Relaxed structures: Pnma MoO3(100) on Fm-3m SrTe(100)

8 cells of MoO3(100) on 5 of SrTe(100), with [01-1] along [01-3]; the film is strained by +1.3% and −4.3% in the plane and +1.2% along its normal. The learned potential PET-MAD placed the film on the substrate, for up to three pairs of terminations. DFT then relaxed up to 6 Å on each side of the interface, with the rest of the substrate held and the rest of the film rigid, and the same atoms of each slab alone.

The interface (48 Mo, 144 O, 30 Sr and 30 Te atoms), relaxed in r2SCAN+rVV10:
252
Lattice="4.723 9.446 0 -9.446 4.723 0 0 0 53.76" pbc="T T F"
Te -9.442 4.727 7.153
Te -4.719 4.727 7.153
Te 0.004 4.727 7.153
Te -4.719 9.45 7.153
Te 0.004 9.45 7.153
Sr -2.355 2.364 7.279
Sr -7.078 7.087 7.279
Sr -2.355 7.087 7.279
Sr 2.368 7.087 7.279
Sr -2.355 11.81 7.279
Te -2.358 2.365 10.537
Sr -9.439 4.728 10.494
Sr -4.716 4.728 10.494
Sr 0.007 4.728 10.494
Te -7.081 7.089 10.537
Te -2.358 7.089 10.537
Te 2.365 7.089 10.537
Sr -4.716 9.45 10.494
Sr 0.007 9.45 10.494
Te -2.358 11.812 10.537
Te 0 0 13.844
Sr -2.361 2.361 13.844
Te -4.723 4.723 13.844
Te 0 4.723 13.844
Sr -7.085 7.085 13.844
Sr -2.361 7.085 13.844
Sr 2.361 7.085 13.844
Te -4.723 9.446 13.844
Te 0 9.446 13.844
Sr -2.362 11.808 13.844
Sr 0 0 17.184
Te -2.361 2.361 17.184
Sr -4.723 4.723 17.184
Sr 0 4.723 17.184
Te -7.085 7.085 17.184
Te -2.361 7.085 17.184
Te 2.361 7.085 17.184
Sr -4.723 9.446 17.184
Sr 0 9.446 17.184
Te -2.362 11.808 17.184
Sr -2.367 2.384 20.524
Te -9.421 4.761 20.505
Te 0.003 4.754 20.497
Sr -7.055 7.127 20.519
Sr -2.359 7.126 20.502
Sr 2.376 7.119 20.507
Te 0.009 9.468 20.544
Sr -2.339 11.828 20.5
Te -4.713 4.755 20.552
Te -4.706 9.49 20.559
Te -2.332 2.395 23.745
Te -2.404 7.178 23.712
Te 2.409 7.191 23.718
Te -7.014 7.286 23.74
Te -2.192 11.973 23.708
Sr 0.002 4.802 23.942
Sr -9.364 4.863 23.964
Sr -4.664 4.864 24.383
Sr 0.022 9.42 24.479
Sr -4.64 9.68 24.46
O -0.412 4.274 26.333
O -8.817 5.404 26.333
O -4.202 3.305 26.381
O -5.053 6.478 26.39
O 1.668 9.119 26.397
O -6.192 10.106 26.414
O -1.342 8.19 26.478
O -3.168 10.943 26.46
Mo -0.482 4.191 28.041
Mo -8.699 5.38 28.041
Mo -4.112 3.183 28.085
Mo -5.167 6.686 28.088
Mo -1.563 7.809 28.131
Mo 1.865 9.114 28.093
Mo -6.432 10.237 28.102
Mo -2.898 11.22 28.124
O -1.019 6.067 28.214
O 2.454 7.253 28.207
O -3.454 13.074 28.231
O 0.113 2.482 28.293
O -5.787 8.372 28.292
O 1.284 10.851 28.329
O -2.256 3.716 28.472
O 1.294 4.846 28.531
O -4.626 4.878 28.512
O -6.973 6.014 28.481
O -3.383 7.22 28.503
O -2.255 9.568 28.545
O 3.65 9.587 28.523
O -1.116 11.934 28.48
O 0.157 8.441 28.686
O -4.667 10.747 28.684
O -0.5 4.308 30.414
O -8.723 5.412 30.416
O -5.212 6.674 30.445
O -6.399 10.134 30.437
O -4.019 3.063 30.454
O -1.632 7.761 30.453
O 1.892 9.044 30.454
O -2.865 11.392 30.468
O -1.611 1.911 30.687
O -6.351 4.261 30.69
O -2.864 5.421 30.693
O 0.752 6.621 30.703
O -7.602 7.771 30.689
O -3.989 8.976 30.707
O -0.505 10.149 30.711
O -5.239 12.505 30.71
Mo -2.235 3.602 31.001
Mo 1.296 4.771 31.001
Mo -6.937 5.966 31.001
Mo -3.396 7.147 31.004
Mo 0.163 8.328 31.001
Mo 3.698 9.513 31.002
Mo -4.601 10.679 31.002
Mo -1.055 11.864 31.006
O -2.234 3.641 32.666
O 1.308 4.822 32.666
O -6.957 6.003 32.666
O -3.415 7.183 32.666
O 0.127 8.364 32.666
O 3.669 9.545 32.666
O -4.596 10.726 32.666
O -1.054 11.906 32.666
O 0.126 2.458 33.286
O -4.597 4.819 33.286
O -1.055 6 33.286
O 2.487 7.181 33.286
O -5.778 8.362 33.286
O -2.236 9.542 33.286
O 1.306 10.723 33.286
O -3.417 13.085 33.286
Mo 0.108 2.529 34.956
Mo -4.615 4.891 34.956
Mo -1.073 6.072 34.956
Mo 2.47 7.252 34.956
Mo -5.796 8.433 34.956
Mo -2.253 9.614 34.956
Mo 1.289 10.795 34.956
Mo -3.434 13.156 34.956
O -3.897 3.04 35.26
O -0.354 4.221 35.26
O -8.62 5.402 35.26
O -5.077 6.583 35.26
O -1.535 7.763 35.26
O 2.007 8.944 35.26
O -6.258 10.125 35.26
O -2.716 11.306 35.26
O -1.556 1.786 35.465
O -6.279 4.147 35.465
O -2.737 5.328 35.465
O 0.806 6.509 35.465
O -7.46 7.69 35.465
O -3.917 8.87 35.465
O -0.375 10.051 35.465
O -5.098 12.413 35.465
O 0.206 2.37 37.386
O -4.517 4.731 37.386
O -0.975 5.912 37.386
O 2.567 7.093 37.386
O -5.698 8.274 37.386
O -2.156 9.454 37.386
O 1.386 10.635 37.386
O -3.337 12.997 37.386
O -2.168 3.477 37.592
O 1.374 4.657 37.592
O -6.891 5.838 37.592
O -3.349 7.019 37.592
O 0.194 8.2 37.592
O 3.736 9.38 37.592
O -4.529 10.561 37.592
O -0.987 11.742 37.592
Mo -1.469 1.617 37.896
Mo -6.192 3.978 37.896
Mo -2.649 5.159 37.896
Mo 0.893 6.34 37.896
Mo -7.372 7.521 37.896
Mo -3.83 8.701 37.896
Mo -0.288 9.882 37.896
Mo -5.011 12.244 37.896
O -1.49 1.688 39.565
O -6.213 4.05 39.565
O -2.671 5.23 39.565
O 0.871 6.411 39.565
O -7.394 7.592 39.565
O -3.852 8.773 39.565
O -0.31 9.953 39.565
O -5.033 12.315 39.565
O -3.855 2.868 40.164
O -0.312 4.048 40.164
O -8.578 5.229 40.164
O -5.035 6.41 40.164
O -1.493 7.591 40.164
O 2.049 8.771 40.164
O -6.216 9.952 40.164
O -2.674 11.133 40.164
Mo -3.833 2.804 41.832
Mo -0.291 3.984 41.832
Mo -8.556 5.165 41.832
Mo -5.014 6.346 41.832
Mo -1.472 7.527 41.832
Mo 2.07 8.707 41.832
Mo -6.195 9.888 41.832
Mo -2.653 11.069 41.832
O 0.256 2.323 42.154
O -4.467 4.684 42.154
O -0.925 5.865 42.154
O 2.618 7.046 42.154
O -5.648 8.226 42.154
O -2.106 9.407 42.154
O 1.437 10.588 42.154
O -3.286 12.949 42.154
O -2.123 3.559 42.327
O 1.419 4.74 42.327
O -6.846 5.921 42.327
O -3.304 7.102 42.327
O 0.238 8.282 42.327
O 3.781 9.463 42.327
O -4.485 10.644 42.327
O -0.942 11.825 42.327
O -3.881 2.939 44.279
O -0.339 4.12 44.279
O -8.604 5.301 44.279
O -5.062 6.482 44.279
O -1.52 7.662 44.279
O 2.023 8.843 44.279
O -6.243 10.024 44.279
O -2.7 11.205 44.279
O -1.525 1.823 44.472
O -6.248 4.185 44.472
O -2.706 5.366 44.472
O 0.836 6.546 44.472
O -7.429 7.727 44.472
O -3.887 8.908 44.472
O -0.345 10.089 44.472
O -5.068 12.45 44.472
Mo -2.19 3.685 44.793
Mo 1.353 4.866 44.793
Mo -6.913 6.047 44.793
Mo -3.37 7.228 44.793
Mo 0.172 8.408 44.793
Mo 3.714 9.589 44.793
Mo -4.551 10.77 44.793
Mo -1.009 11.951 44.793
O -2.172 3.621 46.455
O 1.37 4.802 46.455
O -6.896 5.983 46.455
O -3.353 7.164 46.455
O 0.189 8.344 46.455
O 3.731 9.525 46.455
O -4.534 10.706 46.455
O -0.992 11.887 46.455

The strained slab of Pnma MoO3(100) alone (48 Mo and 144 O atoms), relaxed in r2SCAN+rVV10:
192
Lattice="4.723 9.446 0 -9.446 4.723 0 0 0 33.6" pbc="T T F"
O -3.849 3.006 6.821
O -0.371 4.363 6.816
O -8.857 5.477 6.815
O -5.249 6.468 6.82
O -1.774 7.839 6.814
O 1.839 8.833 6.822
O -6.21 10.091 6.821
O -2.728 11.45 6.814
Mo -3.83 2.937 8.483
Mo -0.397 4.436 8.477
Mo -8.874 5.547 8.477
Mo -5.225 6.407 8.482
Mo -1.79 7.908 8.476
Mo 1.862 8.768 8.485
Mo -6.191 10.021 8.483
Mo -2.755 11.521 8.476
O 0.104 2.524 8.792
O -4.58 4.776 8.803
O -1.04 6.082 8.785
O 2.505 7.133 8.802
O -5.729 8.326 8.797
O -2.255 9.611 8.792
O 1.359 10.69 8.795
O -3.403 13.162 8.787
O -2.189 3.698 8.997
O 1.362 4.847 8.988
O -6.993 6.027 8.99
O -3.443 7.188 8.991
O 0.094 8.395 8.99
O 3.643 9.543 8.996
O -4.55 10.777 8.992
O -0.997 11.94 8.988
O -3.972 3.061 10.94
O -0.436 4.266 10.938
O -8.743 5.427 10.939
O -5.195 6.59 10.94
O -1.658 7.79 10.94
O 1.891 8.948 10.94
O -6.33 10.135 10.941
O -2.798 11.349 10.939
O -1.652 1.933 11.12
O -6.37 4.297 11.119
O -2.835 5.476 11.124
O 0.713 6.657 11.12
O -7.56 7.837 11.123
O -4.017 9.017 11.12
O -0.48 10.198 11.125
O -5.197 12.559 11.123
Mo -2.23 3.833 11.441
Mo 1.314 5.012 11.442
Mo -7.04 6.165 11.442
Mo -3.499 7.344 11.442
Mo 0.044 8.526 11.442
Mo 3.586 9.706 11.442
Mo -4.592 10.917 11.442
Mo -1.048 12.097 11.443
O -2.251 3.753 13.107
O 1.292 4.934 13.107
O -6.974 6.114 13.107
O -3.431 7.295 13.107
O 0.111 8.476 13.107
O 3.653 9.657 13.107
O -4.612 10.837 13.107
O -1.07 12.018 13.107
O 0.109 2.57 13.727
O -4.614 4.931 13.727
O -1.071 6.112 13.727
O 2.471 7.293 13.727
O -5.794 8.473 13.727
O -2.252 9.654 13.727
O 1.29 10.835 13.727
O -3.433 13.197 13.727
Mo 0.092 2.641 15.397
Mo -4.631 5.003 15.397
Mo -1.089 6.184 15.397
Mo 2.453 7.364 15.397
Mo -5.812 8.545 15.397
Mo -2.27 9.726 15.397
Mo 1.273 10.906 15.397
Mo -3.45 13.268 15.397
O -3.913 3.152 15.7
O -0.37 4.333 15.7
O -8.636 5.514 15.7
O -5.093 6.694 15.7
O -1.551 7.875 15.7
O 1.991 9.056 15.7
O -6.274 10.237 15.7
O -2.732 11.418 15.7
O -1.572 1.898 15.905
O -6.295 4.259 15.905
O -2.753 5.44 15.905
O 0.79 6.621 15.905
O -7.476 7.802 15.905
O -3.934 8.982 15.905
O -0.391 10.163 15.905
O -5.114 12.525 15.905
O 0.189 2.482 17.827
O -4.534 4.843 17.827
O -0.991 6.024 17.827
O 2.551 7.205 17.827
O -5.714 8.386 17.827
O -2.172 9.566 17.827
O 1.37 10.747 17.827
O -3.353 13.109 17.827
O -2.184 3.588 18.033
O 1.358 4.769 18.033
O -6.907 5.95 18.033
O -3.365 7.131 18.033
O 0.178 8.312 18.033
O 3.72 9.492 18.033
O -4.545 10.673 18.033
O -1.003 11.854 18.033
Mo -1.485 1.729 18.337
Mo -6.208 4.09 18.337
Mo -2.666 5.271 18.337
Mo 0.877 6.452 18.337
Mo -7.389 7.633 18.337
Mo -3.846 8.813 18.337
Mo -0.304 9.994 18.337
Mo -5.027 12.356 18.337
O -1.507 1.8 20.005
O -6.23 4.162 20.005
O -2.687 5.342 20.005
O 0.855 6.523 20.005
O -7.41 7.704 20.005
O -3.868 8.885 20.005
O -0.326 10.065 20.005
O -5.049 12.427 20.005
O -3.871 2.979 20.604
O -0.328 4.16 20.604
O -8.594 5.341 20.604
O -5.051 6.522 20.604
O -1.509 7.703 20.604
O 2.033 8.883 20.604
O -6.232 10.064 20.604
O -2.69 11.245 20.604
Mo -3.849 2.915 22.273
Mo -0.307 4.096 22.273
Mo -8.572 5.277 22.273
Mo -5.03 6.458 22.273
Mo -1.488 7.638 22.273
Mo 2.054 8.819 22.273
Mo -6.211 10 22.273
Mo -2.669 11.181 22.273
O 0.24 2.434 22.595
O -4.483 4.796 22.595
O -0.941 5.977 22.595
O 2.601 7.158 22.595
O -5.664 8.338 22.595
O -2.122 9.519 22.595
O 1.42 10.7 22.595
O -3.303 13.061 22.595
O -2.139 3.671 22.768
O 1.403 4.852 22.768
O -6.862 6.033 22.768
O -3.32 7.213 22.768
O 0.222 8.394 22.768
O 3.764 9.575 22.768
O -4.501 10.756 22.768
O -0.958 11.937 22.768
O -3.897 3.051 24.72
O -0.355 4.232 24.72
O -8.62 5.413 24.72
O -5.078 6.593 24.72
O -1.536 7.774 24.72
O 2.006 8.955 24.72
O -6.259 10.136 24.72
O -2.717 11.316 24.72
O -1.542 1.935 24.913
O -6.265 4.297 24.913
O -2.722 5.478 24.913
O 0.82 6.658 24.913
O -7.445 7.839 24.913
O -3.903 9.02 24.913
O -0.361 10.201 24.913
O -5.084 12.562 24.913
Mo -2.206 3.797 25.234
Mo 1.336 4.978 25.234
Mo -6.929 6.159 25.234
Mo -3.387 7.34 25.234
Mo 0.156 8.52 25.234
Mo 3.698 9.701 25.234
Mo -4.567 10.882 25.234
Mo -1.025 12.062 25.234
O -2.189 3.733 26.896
O 1.353 4.914 26.896
O -6.912 6.095 26.896
O -3.37 7.276 26.896
O 0.173 8.456 26.896
O 3.715 9.637 26.896
O -4.55 10.818 26.896
O -1.008 11.999 26.896
